Relaxed structures: amorphous SiO2/HfO2 with an oxide layer of 50% Ce and 50% Yb

Each slab has the added oxide between SiO2 below and HfO2 above. Learned potentials melted, quenched and relaxed it. DFT then relaxed only its middle, for up to 12 steps.

A slab (Ce4Hf24O110Si24Yb4), relaxed in r2SCAN:
166
Lattice="10.5 0 0 0 10.5 0 0 0 29" pbc="T T F"
O 6.674 5.241 5.173
O 9.338 4.465 5.313
O 5.724 2.921 5.417
O 8.583 6.984 5.402
O 5.652 0.36 5.546
O 3.814 4.537 5.628
O 0.122 8.522 5.644
O 7.84 9.416 5.64
O 0.932 2.723 5.689
Si 8.158 5.497 5.802
O 5.369 8.294 5.793
O 1.144 0.239 5.887
Si 5.435 4.437 5.871
O 3.397 1.702 5.98
O 3.029 6.829 6.009
Si 9.041 8.372 6.058
Si 5.002 1.686 6.163
Si 6.322 9.556 6.206
Si 0.051 3.935 6.267
Si 1.845 1.586 6.389
O 1.177 5.092 6.489
O 2.973 9.179 6.534
Si 1.333 9.261 6.491
Si 2.759 5.348 6.59
Si 4.019 7.942 6.625
O 5.596 4.886 7.434
O 8.157 5.403 7.43
O 5.412 1.902 7.708
O 9.838 3.473 7.662
O 8.956 8.503 7.68
O 6.14 9.698 7.824
O 1.737 1.59 8.009
O 0.969 8.95 8.048
O 4.577 7.365 8.061
O 3.217 5.222 8.173
Si 8.679 4.283 8.48
Si 4.744 5.787 8.486
O 9.903 0.354 8.742
Si 9.995 9.21 8.693
O 7.448 3.324 8.938
Si 6.224 2.262 9.056
Si 0.765 1.198 9.244
Si 5.909 10.022 9.391
O 6.815 0.862 9.637
O 4.337 10.296 9.658
O 9.336 4.752 9.865
O 5.17 5.624 9.994
O 5.088 2.719 10.102
O 1.802 0.409 10.242
O 0.359 2.497 10.159
O 9.84 8.625 10.159
O 6.406 8.925 10.456
O 2.727 8.392 10.585
Si 3.103 9.93 10.664
Si 10.29 3.882 10.864
O 0.939 4.885 11.344
Si 5.538 5.638 11.588
Yb 1.887 6.793 11.57
Si 5.007 2.745 11.725
O 6.755 6.692 11.667
Si 9.887 8.958 11.786
Si 6.849 8.304 11.885
O 5.832 4.127 12.064
O 10.364 10.479 12.097
O 3.484 2.67 12.235
O 3.374 10.458 12.192
O 9.602 3.376 12.26
O 4.105 6.041 12.313
O 8.321 8.833 12.272
O 0.241 7.737 12.383
O 5.894 1.594 12.487
Ce 1.573 1.562 12.607
O 5.91 8.674 13.176
Ce 8.2 1.699 13.456
O 1.958 5.984 13.581
Yb 0.172 4.877 13.712
Si 3.52 5.871 13.887
Ce 4.919 0.293 14.112
O 1.442 3.258 14.095
O 6.315 5.782 14.1
O 10.142 1.274 14.403
O 6.935 0.408 14.521
O 2.189 0.579 14.508
O 7.512 3.237 14.609
O 3.932 7.229 14.643
O 3.958 4.565 14.734
Hf 5.802 7.465 14.942
Si 0.77 0.587 15.373
Hf 5.961 4.22 15.46
O 10.177 5.605 15.566
O 4.785 2.358 15.856
Yb 2.625 3.154 15.885
O 5.131 9.307 15.855
O 0.186 9.707 15.942
O 5.788 6.091 16.472
O 1.143 1.611 16.566
O 6.454 3.74 17.426
O 1.257 4.148 17.362
Hf 10.321 5.755 17.462
O 0.729 7.602 17.638
O 8.728 7.58 17.675
Hf 9.983 9.239 17.705
O 9.021 0.613 17.816
O 3.569 0.709 17.764
O 3.844 4.137 17.783
O 9.037 4.2 17.791
O 3.592 7.652 17.775
Hf 4.705 9.435 17.835
Yb 10.26 2.462 17.933
Hf 5.115 2.28 18.055
O 6.132 0.373 18.198
Hf 4.915 6.173 18.232
O 6.004 8.046 18.508
O 1.01 9.836 18.933
Hf 2.375 4.138 19.218
Hf 7.682 4.106 19.228
O 1.121 5.695 19.275
Hf 2.425 0.697 19.42
Hf 7.762 0.748 19.358
O 1.329 2.378 19.354
O 6.5 5.738 19.355
Hf 7.729 7.448 19.388
Ce 2 7.651 19.356
O 6.556 2.428 19.516
O 3.822 2.368 19.734
O 8.612 9.334 19.724
O 3.638 9.47 19.747
O 8.996 2.381 19.761
O 3.623 5.835 19.789
O 8.946 5.875 19.789
O 0.203 0.625 21.387
O 5.452 0.616 21.382
O 0.197 4.134 21.384
O 5.446 4.12 21.378
O 0.205 7.639 21.394
O 5.454 7.615 21.385
O 2.922 0.623 21.579
O 8.173 0.624 21.583
O 2.917 4.123 21.57
O 8.169 4.129 21.577
O 2.923 7.625 21.582
O 8.175 7.628 21.589
Hf 4.033 2.374 21.859
Hf 9.283 2.378 21.864
Hf 4.037 5.872 21.861
Hf 9.287 5.878 21.873
Hf 4.038 9.373 21.866
Hf 9.291 9.378 21.878
Hf 1.449 0.627 22.972
Hf 6.699 0.621 22.97
Hf 1.449 4.126 22.967
Hf 6.695 4.122 22.965
Hf 1.455 7.628 22.977
Hf 6.7 7.62 22.974
O 0.149 2.385 23.338
O 5.398 2.373 23.336
O 0.156 5.882 23.347
O 5.402 5.865 23.339
O 5.403 9.369 23.343
O 2.593 2.377 23.389
O 7.84 2.374 23.389
O 2.599 5.872 23.388
O 7.845 5.871 23.398
O 0.155 9.386 23.358
O 2.598 9.378 23.394
O 7.845 9.374 23.4

A slab (Ce4Hf24O110Si24Yb4), relaxed in r2SCAN:
166
Lattice="10.5 0 0 0 10.5 0 0 0 29" pbc="T T F"
O 9.456 5.36 5.101
O 6.75 5.894 5.123
O 4.896 7.964 5.097
O 4.37 0.25 5.398
O 0.571 7.324 5.398
O 1.628 4.806 5.484
O 2.514 9.02 5.499
O 4.18 5.397 5.555
Si 5.356 6.507 5.716
O 3.513 2.834 5.843
Si 0.357 5.767 5.837
Si 4.083 9.208 5.822
O 6.089 2.103 5.864
Si 8.049 5.33 5.928
O 0.042 10.028 5.852
Si 1.043 8.726 6.058
Si 4.574 1.642 6.216
Si 3.06 4.377 6.156
O 7.927 3.803 6.437
O 8.487 1.21 6.633
Si 7.349 2.369 6.845
Si 9.803 0.37 7.056
O 8.207 6.273 7.249
O 5.62 6.753 7.299
O 4.476 9.098 7.402
O 0.142 5.611 7.458
O 1.114 8.47 7.65
O 4.504 1.344 7.82
O 0.369 1.413 7.76
O 2.906 4.525 7.78
Si 4.758 7.742 8.236
O 9.441 9.755 8.184
O 6.78 2.412 8.381
Si 9.351 6.058 8.363
O 3.315 7.041 8.403
Si 0.017 8.71 8.808
Si 5.522 1.595 9.032
Si 2.76 5.633 9.007
O 9.582 7.448 9.102
Si 0.434 1.886 9.333
O 9.67 2.894 9.274
O 8.717 5.156 9.529
O 6.039 0.214 9.634
O 1.895 2.589 9.633
O 5.576 8.136 9.593
O 1.499 6.209 9.912
O 4.6 2.362 10.117
O 3.536 4.745 10.134
Si 8.87 3.779 10.33
O 0.805 8.776 10.257
O 0.08 0.79 10.439
Si 3.213 3.161 10.394
Si 6.105 9.381 10.547
O 7.438 3.219 10.89
Si 1.506 7.421 11.048
O 7.593 9.344 11.217
O 9.841 3.887 11.633
O 2.997 7.803 11.58
Yb 9.714 9.911 11.698
O 5.056 9.494 11.824
O 2.958 3.023 11.986
Si 6.747 2.845 12.328
O 0.578 7.194 12.331
O 6.344 1.331 12.597
O 5.45 3.792 12.612
O 8.543 5.76 12.779
O 1.068 9.839 12.926
Ce 3.124 10.046 12.908
Si 9.233 4.339 13.059
O 6.427 7.426 13.141
Si 3.924 3.537 13.202
Yb 4.307 6.918 13.203
O 8.885 0.446 13.396
O 7.957 3.283 13.402
O 8.926 8.214 13.627
Ce 6.819 9.869 13.604
Si 7.883 6.923 13.693
O 3.576 5.01 13.812
Hf 0.473 8.105 14.196
O 2.673 8.176 14.249
O 3.776 2.379 14.287
O 10.24 4.032 14.254
O 4.657 9.926 14.452
Ce 9.067 1.812 15
O 7.669 6.258 15.154
O 0.287 6.553 15.319
O 6.875 0.868 15.421
O 0.604 1.496 15.384
O 4.69 6.968 15.353
O 7.133 8.868 15.638
Yb 4.751 1.335 15.783
O 0.556 9.411 15.757
O 2.862 0.035 16.086
Hf 10.493 4.886 16.206
Hf 3.517 8.526 16.166
Si 1.234 0.294 16.287
O 8.797 3.665 16.26
Ce 3.738 5.051 16.36
O 5.358 3.386 16.531
O 1.831 4.301 16.584
Hf 6.563 7.049 16.623
O 2.468 7.279 17.306
O 5.196 8.627 17.288
Hf 6.996 10.06 17.274
Hf 7.184 3.492 17.361
O 7.965 1.594 17.532
O 7.444 5.45 17.689
O 4.977 6.024 17.747
O 1.045 0.726 17.813
O 5.356 0.687 17.761
O 7.698 8.029 17.977
O 10.251 5.576 18.136
O 8.394 10.163 18.847
Hf 1.15 7.016 18.977
O 8.07 3.556 19.24
O 0.655 8.836 19.183
Yb 4.616 7.569 19.321
O 3.339 9.429 19.274
Hf 8.433 5.517 19.439
Hf 1.451 0.082 19.627
Hf 8.367 1.541 19.556
Hf 4.733 0.32 19.672
O 6.076 9.209 19.815
Hf 7.95 8.556 19.913
O 3.042 1.331 20.135
O 2.788 6.723 20.052
O 6.846 6.71 20.104
O 9.688 6.965 20.141
O 10.217 1.281 20.18
O 6.481 1.409 20.189
O 1.258 0.022 21.778
O 4.768 0.022 21.779
O 8.259 0.02 21.782
O 1.258 5.272 21.778
O 4.765 5.273 21.78
O 8.259 5.27 21.782
O 1.257 2.546 21.971
O 4.76 2.547 21.973
O 8.257 2.545 21.979
O 1.26 7.797 21.97
O 4.762 7.797 21.974
O 8.26 7.796 21.976
Hf 3.01 1.433 22.262
Hf 6.509 1.43 22.267
Hf 10.007 1.431 22.265
Hf 3.01 6.683 22.262
Hf 6.511 6.68 22.266
Hf 10.009 6.682 22.264
Hf 1.259 4.017 23.36
Hf 4.76 4.017 23.362
Hf 8.259 4.016 23.365
Hf 1.261 9.267 23.36
Hf 4.763 9.267 23.363
Hf 8.262 9.266 23.365
O 3.011 0.059 23.731
O 6.51 0.057 23.741
O 10.01 0.059 23.737
O 3.008 5.309 23.732
O 6.509 5.307 23.739
O 10.008 5.309 23.736
O 3.008 2.869 23.786
O 6.507 2.866 23.792
O 10.01 2.868 23.789
O 3.011 8.119 23.787
O 6.511 8.116 23.791
O 10.013 8.118 23.788

A slab (Ce4Hf24O110Si24Yb4), relaxed in r2SCAN:
166
Lattice="10.5 0 0 0 10.5 0 0 0 29" pbc="T T F"
O 3.771 7.743 5.201
O 9.585 5.311 5.304
O 9.465 2.635 5.427
O 9.933 0.17 5.479
O 1.26 6.575 5.478
O 5.697 9.625 5.481
O 1.648 9.165 5.579
O 7.476 1.032 5.842
Si 2.315 7.725 5.897
O 9.752 8.157 5.857
Si 10.224 6.617 6.042
O 6.062 6.858 5.972
Si 5.131 8.196 5.988
Si 9.016 1.282 6.195
O 4.958 1.707 6.178
Si 9.757 3.975 6.232
Si 0.182 9.459 6.194
Si 6.038 0.501 6.304
O 5.662 4.224 6.546
O 0.708 3.971 6.949
Si 4.71 3.021 7.116
O 3.136 3.356 7.144
Si 5.891 5.716 7.146
O 8.655 4.036 7.421
O 2.402 7.455 7.507
O 9.818 6.382 7.614
O 4.741 8.423 7.558
O 9.345 1.273 7.816
O 0.458 9.829 7.77
O 6.136 0.165 7.864
Si 1.774 3.389 8.015
O 4.539 5.926 8.037
O 7.151 5.95 8.135
Si 8.667 5.42 8.255
Si 3.788 7.325 8.314
O 1.317 1.88 8.445
Si 0.189 0.711 8.604
O 5.104 2.772 8.66
O 1.86 4.37 9.275
Si 6.195 10.431 9.448
O 9.088 5.386 9.836
O 3.467 7.672 9.84
O 7.335 9.371 9.865
O 4.788 9.892 10
Si 5.843 2.76 10.083
O 0.14 0.382 10.209
O 6.496 1.282 10.262
O 7.024 3.78 10.295
O 9.247 7.967 10.735
Si 1.463 4.795 10.769
O 0.801 6.269 10.82
Si 3.736 8.979 10.763
Si 9.697 6.453 10.967
O 2.489 9.939 11.016
O 4.65 3.002 11.152
Si 7.878 8.698 11.224
O 0.34 3.731 11.379
O 5.007 5.643 11.419
Si 1.095 0.081 11.525
O 2.691 4.664 11.745
O 6.85 7.497 11.709
Yb 8.468 3.875 11.754
Si 4.247 4.303 12.02
O 4.354 8.282 12.121
Si 5.385 6.99 12.197
O 1.38 1.494 12.331
O 9.083 5.843 12.324
O 8.074 9.671 12.482
O 0.555 9.494 12.585
Si 0.521 2.803 12.761
O 9.49 2.459 13.084
O 4.437 4.019 13.55
O 7.491 4.172 13.595
O 1.493 6.621 13.833
O 5.478 6.613 13.762
O 1.186 3.795 13.922
Yb 7.725 6.266 14.224
Hf 0.844 8.52 14.252
O 9.434 7.682 14.369
Hf 8.395 9.459 14.437
Si 1.339 5.327 14.71
O 6.863 8.302 14.95
O 2.725 8.85 15.028
Ce 8.09 2.885 15.233
O 7.704 0.571 15.3
Ce 4.676 8.119 15.273
O 10.273 9.88 15.259
Yb 4.527 3.526 15.527
O 2.62 5.011 15.739
O 0.034 5.234 15.721
O 10.009 2.107 15.838
O 3.041 2.08 15.87
O 6.178 2.313 15.882
O 7.101 5.207 16.018
Yb 1.236 3.122 16.189
O 4.992 9.848 16.466
Hf 6.595 0.508 17.082
Ce 9.983 0.334 17.32
O 8.18 9.583 17.33
Ce 3.131 0.416 17.385
O 4.709 4.475 17.541
O 4.847 7.045 17.543
O 1.338 9.63 17.493
O 1.46 6.976 17.631
O 8.119 1.739 17.683
O 8.336 6.947 17.715
O 1.316 1.726 17.768
Hf 6.569 5.706 17.84
Hf 10.12 5.891 17.77
O 4.959 1.53 17.906
O 1.211 4.429 18.041
Hf 3.022 5.611 18.091
O 9.003 4.354 18.163
O 6.377 9.523 18.962
Hf 1.335 8.368 19.123
Hf 8.188 8.448 19.07
O 3.232 9.386 19.107
O 6.603 4.234 19.181
O 9.999 9.369 19.223
Hf 8.243 2.908 19.288
Hf 4.916 3.012 19.253
Hf 4.877 8.275 19.279
Hf 1.516 2.91 19.383
O 3.183 4.206 19.504
O 10.26 6.821 19.62
O 3.103 1.71 19.715
O 10.104 2.045 19.72
O 3.129 6.902 19.677
O 6.577 6.999 19.657
O 6.585 1.814 19.827
O 1.358 2.918 21.357
O 4.863 2.917 21.351
O 8.362 2.918 21.354
O 1.363 8.168 21.367
O 4.865 8.169 21.367
O 8.366 8.172 21.368
O 1.362 0.391 21.554
O 4.862 0.389 21.553
O 8.363 0.39 21.561
O 1.364 5.643 21.555
O 4.864 5.643 21.55
O 8.363 5.645 21.555
Hf 3.112 1.507 21.837
Hf 6.612 1.505 21.839
Hf 10.112 1.508 21.843
Hf 3.114 6.76 21.848
Hf 6.613 6.76 21.847
Hf 10.114 6.761 21.849
Hf 1.362 4.171 22.941
Hf 4.862 4.17 22.936
Hf 8.361 4.17 22.939
Hf 1.362 9.425 22.95
Hf 4.862 9.424 22.951
Hf 8.363 9.422 22.954
O 3.114 2.878 23.306
O 6.611 2.876 23.308
O 10.109 2.878 23.314
O 3.112 8.13 23.321
O 6.614 8.128 23.323
O 10.115 8.13 23.324
O 3.112 0.074 23.372
O 6.609 0.071 23.375
O 10.114 0.073 23.375
O 3.114 5.318 23.369
O 6.61 5.317 23.368
O 10.112 5.318 23.369

A slab (Ce4Hf24O110Si24Yb4), relaxed in r2SCAN:
166
Lattice="10.5 0 0 0 10.5 0 0 0 29" pbc="T T F"
O 0.125 0.099 5.082
O 0.422 7.996 5.14
O 2.744 9.601 5.289
O 8.546 9.056 5.386
O 8.246 1.367 5.507
Si 1.164 9.407 5.548
O 8.871 6.288 5.649
O 7.656 3.997 5.691
Si 9.131 0.048 5.789
Si 9.46 7.758 5.87
O 4.395 0.877 6.239
O 6.388 6.367 6.226
O 4.925 8.612 6.304
Si 7.702 5.45 6.425
Si 7.792 2.586 6.496
Si 3.871 9.848 6.474
O 3.899 6.18 6.947
Si 5.206 7.167 6.987
O 3.931 3.467 7.05
O 6.352 2.299 7.15
O 1.158 9.436 7.16
Si 4.771 2.083 7.282
O 9.299 10.493 7.419
O 9.624 7.905 7.505
O 8.867 2.793 7.708
Si 3.706 4.853 7.882
O 7.91 5.144 8.031
Si 10.282 9.322 7.966
O 3.472 9.816 8.062
O 2.251 5.004 8.581
O 5.641 7.363 8.552
O 4.45 1.598 8.795
Si 8.786 3.986 8.818
O 10.247 4.566 9.038
O 4.716 4.807 9.221
Si 3.824 0.18 9.415
O 0.013 9.525 9.513
Si 1.188 4.652 9.749
Si 5.437 8.032 10.01
O 8.081 3.637 10.206
O 4.737 9.492 10.151
O 2.827 0.58 10.599
O 1.44 3.342 10.606
O 1.143 6.026 10.652
O 8.4 6.305 10.747
Si 4.773 5.24 10.801
O 6.782 8.285 10.822
O 4.582 6.9 10.86
Si 10.442 9.444 11.093
Si 7.841 4.866 11.215
O 6.25 4.923 11.504
O 1.232 8.565 11.572
O 9.109 8.752 11.616
O 0.062 0.437 11.73
Si 7.963 7.609 11.692
O 3.749 4.526 11.812
Si 1.194 6.975 11.918
Yb 2.003 1.955 12
O 8.713 4.526 12.569
O 2.51 6.846 12.826
O 10.38 6.705 12.87
O 7.566 7.048 13.133
Ce 3.724 8.893 13.056
Si 9.952 0.76 13.249
O 8.449 1.385 13.176
Si 10.005 5.197 13.331
O 0.91 4.412 13.374
O 0.492 1.949 13.633
O 2.716 0.302 13.665
O 5.522 9.822 13.704
Ce 3.146 5.012 13.903
O 3.074 2.753 14.101
O 10.019 10.002 14.209
Yb 7.069 5.233 14.273
O 6.967 3.176 14.488
O 4.979 5.718 14.468
Si 7.861 1.896 14.618
Si 3.091 1.307 14.903
O 9.465 5.187 14.877
O 3.702 8.12 14.851
Si 5.739 10.308 15.237
O 7.122 0.666 15.399
Ce 0.537 3.325 15.517
O 4.484 0.823 15.579
O 9.206 2.036 15.614
O 1.808 5.139 16.007
O 1.968 1.565 16.102
Yb 5.107 7.097 16.216
Ce 10.147 7.146 16.157
O 6.87 5.7 16.27
O 0.96 8.773 16.331
O 5.954 9.047 16.254
Yb 9.874 10.403 16.258
O 8.73 8.642 16.693
O 0.734 3.452 17.793
O 3.608 6.874 17.818
O 9.048 6.362 17.862
O 0.691 0.139 18.015
O 8.56 0.335 18.032
O 6.022 3.52 18.002
O 3.201 0.03 18.121
O 6.05 0.291 18.09
O 3.255 3.496 18.067
O 8.519 3.528 18.102
O 0.993 6.986 18.079
Hf 7.162 9.079 18.141
Hf 2.097 5.22 18.206
Hf 7.247 5.237 18.196
O 6.31 7.197 18.151
Hf 2.028 1.775 18.341
Hf 1.888 8.897 18.259
Hf 7.177 1.928 18.505
Hf 4.623 0.114 19.565
Hf 9.845 0.078 19.598
Hf 4.648 3.611 19.551
Hf 9.888 3.553 19.556
Hf 9.968 6.918 19.588
Hf 4.723 7.109 19.567
O 0.603 5.183 19.689
O 5.776 5.329 19.703
O 0.477 8.815 19.695
O 5.721 8.927 19.725
O 0.523 1.842 19.771
O 8.469 8.789 19.812
O 5.751 1.889 19.942
O 3.252 5.339 19.944
O 3.193 8.68 19.934
O 3.226 1.808 20.002
O 8.525 5.329 20.043
O 8.486 1.82 20.072
O 4.372 0.055 21.651
O 9.624 0.056 21.663
O 4.372 3.562 21.656
O 9.623 3.558 21.664
O 4.372 7.054 21.653
O 9.625 7.053 21.663
O 1.845 0.055 21.849
O 1.843 3.558 21.843
O 1.842 7.052 21.849
O 7.097 0.056 21.852
O 7.098 3.557 21.853
O 7.096 7.056 21.855
Hf 2.961 1.808 22.131
Hf 8.214 1.806 22.143
Hf 2.963 5.306 22.135
Hf 8.214 5.308 22.147
Hf 2.96 8.804 22.133
Hf 8.212 8.806 22.145
Hf 0.38 0.054 23.244
Hf 5.622 0.055 23.237
Hf 0.38 3.555 23.244
Hf 5.626 3.556 23.24
Hf 0.377 7.053 23.247
Hf 5.622 7.056 23.241
O 4.329 1.807 23.605
O 9.584 1.806 23.617
O 4.328 5.315 23.614
O 9.582 5.312 23.623
O 4.329 8.807 23.606
O 9.585 8.807 23.616
O 1.527 1.808 23.66
O 6.771 1.806 23.664
O 1.526 5.301 23.667
O 6.77 5.304 23.668
O 1.527 8.803 23.666
O 6.771 8.806 23.669

A slab (Ce4Hf24O110Si24Yb4), relaxed in r2SCAN:
166
Lattice="10.5 0 0 0 10.5 0 0 0 29" pbc="T T F"
O 7.008 1.477 5.064
O 7.602 4.289 5.097
O 7.91 9.407 5.15
O 3.692 1.853 5.265
O 8.846 6.849 5.323
O 3.615 4.779 5.365
O 2.352 7.379 5.44
O 5.194 10.15 5.468
O 0.074 8.82 5.673
Si 6.789 10.482 5.709
Si 7.038 2.917 5.834
O 2.514 9.981 5.766
Si 9.007 8.393 5.875
Si 3.836 0.393 6.018
Si 3.943 3.288 6.019
Si 7.943 5.652 5.97
Si 2.973 6.073 6.187
Si 1.629 8.667 6.161
O 6.534 6.389 6.282
O 5.534 3.272 6.375
O 1.665 5.462 6.939
O 8.116 2.613 7
O 2.869 3.189 7.249
O 4.109 6.675 7.193
O 8.678 5.124 7.334
O 6.96 10.434 7.33
O 8.649 8.45 7.474
O 3.984 0.674 7.624
O 0.127 3.354 7.552
Si 5.672 6.67 7.613
Si 1.584 4.051 7.717
Si 9.042 3.619 7.848
O 1.655 8.47 7.787
Si 7.398 9.168 8.25
O 6.181 8.06 8.309
O 5.913 5.393 8.581
Si 3.683 0.55 9.205
O 1.841 4.527 9.294
O 8.76 3.342 9.415
Si 1.94 8.651 9.373
O 2.341 10.218 9.498
O 7.61 9.648 9.769
O 4.983 10.3 9.844
O 3.3 7.868 9.904
O 3.442 1.958 9.981
Si 6.476 5.606 10.108
O 7.861 6.381 10.119
O 6.821 1.601 10.15
O 0.682 8.178 10.209
Si 6.443 0.074 10.45
Si 7.673 2.918 10.555
O 6.609 4.119 10.74
Si 1.789 4.89 10.859
O 5.302 6.378 10.926
Yb 9.65 6.972 10.931
Si 3.969 7.212 11.215
O 0.318 5.233 11.396
Si 3.126 2.172 11.574
O 2.797 6.061 11.642
O 2.328 3.623 11.741
O 8.32 2.57 11.981
O 6.39 10.21 12.034
O 2.242 1.049 12.275
O 4.553 2.383 12.323
O 4.427 8.305 12.379
O 9.068 7.384 12.809
Si 5.629 9.181 13.127
Yb 9.314 3.688 13.477
Ce 6.174 2.006 13.563
Yb 2.267 5 13.821
O 6.75 8.21 13.769
O 6.998 4.091 13.929
Si 8.231 7.623 14.134
Yb 1.588 1.067 14.236
O 5.185 10.302 14.209
O 0.262 4.918 14.365
O 10.198 2.017 14.464
O 2.485 3.061 14.56
O 7.577 1.332 15.014
O 8.07 6.222 14.97
O 9.102 8.55 15.149
O 3.338 6.009 15.246
Si 7.328 4.826 15.344
O 0.996 9.429 15.621
O 5.138 2.433 15.686
O 8.687 3.872 15.692
O 2.958 0.906 15.831
O 0.638 6.881 16.139
Si 10.373 8.337 16.154
Hf 9.192 1.862 16.258
Hf 3.315 2.939 16.372
Hf 10.377 5.018 16.408
Ce 5.839 0.422 16.473
O 6.346 4.953 16.555
O 1.746 4.484 16.808
O 6.448 9.075 16.964
O 0.377 0.965 17.079
Hf 2.85 6.318 17.107
Hf 2.109 10.184 17.175
O 8.008 1.018 17.604
O 9.967 3.21 17.715
O 9.798 8.487 17.672
O 4.635 6.965 17.846
O 2.184 8.207 17.768
O 4.077 9.975 17.779
O 4.035 4.367 17.867
O 9.273 5.738 17.928
O 2.74 1.962 18.139
Hf 5.888 5.266 18.503
Hf 5.615 8.509 18.662
O 5.692 0.962 18.812
Hf 0.718 1.9 18.863
O 6.937 6.919 19.001
O 7.32 3.965 19.154
O 2.196 6.094 19.234
O 1.79 0.006 19.27
Hf 8.834 7.694 19.256
Hf 9.216 4.307 19.418
Hf 3.798 0.672 19.583
O 1.224 3.617 19.628
O 7.436 9.293 19.552
Ce 7.595 0.921 19.698
Hf 3.132 4.212 19.744
Ce 1.698 8.028 19.898
O 9.591 2.212 20.117
O 4.682 5.497 20.186
O 10.149 8.979 20.232
O 4.45 9.325 20.22
O 4.227 2.503 20.277
O 9.762 6.078 20.27
O 3.22 4.12 21.847
O 8.469 4.11 21.848
O 3.219 0.626 21.854
O 8.469 0.609 21.853
O 3.219 7.628 21.851
O 8.469 7.613 21.852
O 0.498 0.619 22.049
O 5.748 0.617 22.047
O 0.498 4.117 22.049
O 5.748 4.117 22.043
O 5.748 7.62 22.045
O 0.496 7.622 22.051
Hf 4.633 2.368 22.332
Hf 9.884 2.366 22.335
Hf 4.636 5.869 22.329
Hf 9.886 5.866 22.334
Hf 4.632 9.369 22.336
Hf 9.882 9.369 22.338
Hf 1.969 0.622 23.441
Hf 7.218 0.612 23.438
Hf 1.974 4.12 23.436
Hf 7.221 4.112 23.433
Hf 1.971 7.623 23.438
Hf 7.219 7.613 23.436
O 3.267 2.375 23.809
O 8.513 2.361 23.806
O 3.269 5.872 23.802
O 8.518 5.857 23.806
O 3.264 9.373 23.811
O 8.513 9.358 23.812
O 0.823 2.372 23.865
O 6.072 2.365 23.86
O 0.829 5.871 23.86
O 6.076 5.866 23.857
O 0.822 9.374 23.867
O 6.071 9.365 23.864
